Relaxed structures: Ba2SrRuO6

In Ba2SrRuO6, every O atom was replaced by S or Se. Each began in the structure of Ba2SrRuO6, and the atoms and the lattice relaxed within its symmetry.

Ba2SrRuO6 (I4/m), spin-polarized, not the ground state, relaxed in HISS:
{"group": "I4/m", "cell": {"a": 5.917, "c": 8.681}, "sites": [["Ba", "4d", 0, 0.5, 0.25], ["O", "4e", 0, 0, 0.2761], ["O", "8h", 0.1672, 0.7336, 0.5], ["Ru", "2b", 0, 0, 0.5], ["Sr", "2a", 0, 0, 0]]}
